Relaxed structures: R-3c LaAlO3(0001) on P63/mmc MoS2(0001)

2 cells of LaAlO3(0001) on 6 of MoS2(0001), with [2-1-10] along [1-100]; the film is strained by +2.8% and +2.8% in the plane and −1.0% along its normal. The learned potential PET-MAD placed the film on the substrate, for up to three pairs of terminations. DFT then relaxed up to 6 Å on each side of the interface, with the rest of the substrate held and the rest of the film rigid, and the same atoms of each slab alone.

The strained slab of R-3c LaAlO3(0001) alone (18 Al, 18 La and 54 O atoms), relaxed in r2SCAN+rVV10:
90
Lattice="0 5.4989 0 -9.5243 0 0 0 0 33.6" pbc="T T F"
O -5.638 0.569 6.883
La -7.849 0.961 7.091
O -7.961 3.299 7.28
O -0.399 5.343 7.403
Al -9.392 3.819 8.264
Al -4.845 0.761 8.379
O -3.808 2.015 9.112
La -1.536 0.777 9.213
O -1.481 3.672 9.223
O -4.187 4.829 9.215
O -6.377 1.075 9.32
O -8.967 2.003 9.251
La -6.384 3.562 9.311
O -8.439 4.768 9.478
Al -3.154 3.518 10.162
Al -7.942 0.826 10.39
O -2.254 2.243 11.382
O -7.349 2.345 11.398
O -4.763 3.322 11.353
La -0.058 3.519 11.421
O -2.52 4.993 11.354
O -9.512 0.611 11.451
La -4.701 0.798 11.465
O -6.893 5.106 11.477
Al -1.574 0.782 12.47
Al -6.348 3.559 12.487
La -7.93 0.784 13.565
O -3.162 0.974 13.567
O -5.706 2.062 13.564
O -0.623 2.066 13.564
La -3.168 3.533 13.565
O -7.924 3.723 13.567
O -5.385 4.815 13.564
O -0.944 4.811 13.564
Al -4.753 0.785 14.643
Al -9.516 3.535 14.643
O -6.343 0.596 15.72
La -1.582 0.785 15.722
O -8.562 2.259 15.723
O -4.12 2.256 15.719
O -1.581 3.345 15.72
La -6.345 3.535 15.722
O -8.882 5.005 15.719
O -3.8 5.008 15.723
Al -7.929 0.785 16.799
Al -3.167 3.534 16.799
La -4.756 0.784 17.877
O -9.511 0.974 17.879
O -6.973 2.066 17.876
O -2.532 2.062 17.876
La -9.518 3.533 17.877
O -4.749 3.723 17.879
O -7.294 4.811 17.876
O -2.211 4.815 17.876
Al -1.579 0.785 18.955
Al -6.341 3.535 18.955
O -3.168 0.596 20.032
La -7.932 0.785 20.034
O -5.387 2.259 20.035
O -0.945 2.256 20.031
O -7.93 3.345 20.032
La -3.17 3.535 20.034
O -5.707 5.005 20.031
O -0.625 5.008 20.035
Al -4.747 0.762 21.103
Al 0.001 3.538 21.124
La -6.402 3.52 22.122
O -1.584 3.712 22.137
O -4.199 4.723 22.119
La -1.514 0.803 22.178
O -6.328 0.99 22.242
O -3.756 1.98 22.189
O -8.845 2.072 22.209
O -8.575 4.824 22.243
Al -3.155 3.499 23.195
Al -7.943 0.799 23.438
O -2.654 5.047 24.127
La -4.706 0.761 24.255
O -2.147 2.328 24.327
O -4.718 3.263 24.276
O -0.094 0.649 24.379
La -0.04 3.531 24.375
O -6.906 4.994 24.393
O -7.298 2.304 24.462
Al -6.266 3.547 25.214
Al -1.682 0.469 25.351
O -1.152 4.44 26.196
O -3.084 1.03 26.338
La -3.263 3.334 26.455
O -5.498 3.637 26.731
